Relaxed surfaces of MgAl2Te4 (I-4)

Miller indices refer to the conventional cell with roughly a = 6.1 Å, c = 12.0 Å. A slab's termination, or an adsorbate's site, needn't be the most stable one. Unless it was free, the lattice is the bulk crystal's, which may come from another functional.

A (101) slab (6 Al, 3 Mg and 12 Te atoms), relaxed in r2SCAN with the first 7 atoms held:
21
Lattice="6.2392 0 0 -3.1196 6.6891 0 0 0 29.4495" pbc="T T F"
Te 1.517 5.966 12.679
Mg 3.12 3.779 13.412
Te 1.451 1.623 14.087
Al 0 6.396 14.792
Te -1.517 4.41 15.631
Al 0 2.324 16.172
Te 4.788 0.208 16.77
Te 4.484 2.163 7.039
Mg 5.872 0.315 8.374
Te 1.468 4.547 8.571
Al 3.221 2.636 9.169
Te 1.684 0.688 10.2
Al -0.018 5.209 10.616
Te -1.46 3.132 11.291
Te 1.492 3.052 18.251
Mg 3.159 0.936 18.893
Te -1.54 5.363 19.567
Al 0.052 3.385 20.403
Al 2.743 5.83 21.12
Te 4.694 1.442 21.262
Te 1.561 4.018 22.426

A (100) slab (8 Al, 4 Mg and 16 Te atoms), relaxed in r2SCAN:
28
Lattice="6.2392 0 0 0 11.8342 0 0 0 27.0158" pbc="T T F"
Te 4.455 1.402 6.983
Te 1.593 4.49 7.241
Al 3.159 2.876 8.566
Mg 5.84 0.515 9.06
Al 0.392 5.415 9.229
Te 1.489 7.545 10.247
Te 4.655 4.285 10.359
Te 4.578 10.234 10.417
Te 1.679 1.645 10.47
Al 3.082 11.812 11.922
Mg 3.131 5.988 11.966
Al 6.223 8.888 11.983
Te 4.622 1.585 13.364
Te 1.459 4.338 13.528
Te 1.661 10.255 13.488
Te 4.737 7.502 13.652
Al 3.136 2.971 15.032
Mg 6.228 0.071 15.05
Al 0.038 5.895 15.094
Te 1.441 7.562 16.546
Te 4.781 4.317 16.598
Te 4.704 10.202 16.657
Te 1.631 1.628 16.768
Al 2.728 11.332 17.787
Mg 3.519 6.432 17.955
Al 6.199 8.793 18.45
Te 1.527 10.407 19.774
Te 4.904 7.319 20.033

A (101) slab (6 Al, 3 Mg and 12 Te atoms), relaxed in r2SCAN with the first 9 atoms held:
21
Lattice="6.2392 0 0 -3.1196 6.6891 0 0 0 30.2023" pbc="T T F"
Mg 3.12 3.779 12.004
Te 1.451 1.623 12.679
Al 0 6.396 13.384
Te -1.517 4.41 14.223
Al 0 2.324 14.764
Te 4.788 0.208 15.362
Te 1.517 3.057 16.79
Mg 3.12 0.869 17.523
Te -1.668 5.402 18.198
Te 1.548 4.631 7.238
Te 1.517 0.511 8.412
Al 2.701 2.733 8.449
Al -0.033 5.287 9.179
Te -1.418 3.088 9.908
Te 1.489 5.948 11.299
Al 0.054 3.51 18.885
Te 4.735 1.458 19.698
Al 3.152 6.031 20.377
Te 1.545 4.004 20.978
Mg -0.039 6.256 21.087
Te 1.006 0.023 22.613

A (102) slab (10 Al, 5 Mg and 20 Te atoms), relaxed in r2SCAN with the first 7 atoms held:
35
Lattice="6.2392 0 0 0 17.1977 0 0 0 23.1762" pbc="T T F"
Te 1.668 3.683 11.453
Te 1.451 12.219 11.513
Al 3.12 5.88 11.566
Al 3.12 10.179 11.566
Mg 3.12 14.479 11.566
Te 1.517 16.785 11.573
Te 1.603 8.029 11.723
Te 1.879 12.581 6.601
Te 1.427 8.385 6.98
Te 1.245 4.01 7.065
Te 1.46 16.71 7.24
Al 2.631 10.39 7.762
Al 2.838 14.575 7.772
Mg 2.718 1.965 7.871
Al 0.065 3.923 9.302
Te 4.539 5.884 9.346
Mg 0.032 8.116 9.312
Te 4.876 14.464 9.329
Te 4.611 10.495 9.428
Al 6.199 16.757 9.448
Te 4.776 1.717 9.661
Te 4.677 1.378 13.565
Te 4.771 10.037 13.59
Mg 6.228 3.683 13.676
Te 4.703 6.006 13.702
Al 0.017 16.398 13.746
Al 0.049 12.23 13.819
Te 4.665 14.354 13.9
Al 2.71 1.353 15.169
Mg 2.656 9.947 15.422
Al 2.835 5.825 15.457
Te 1.53 16.452 15.861
Te 1.623 3.56 16.023
Te 1.259 12.151 16.025
Te 1.886 7.662 16.769
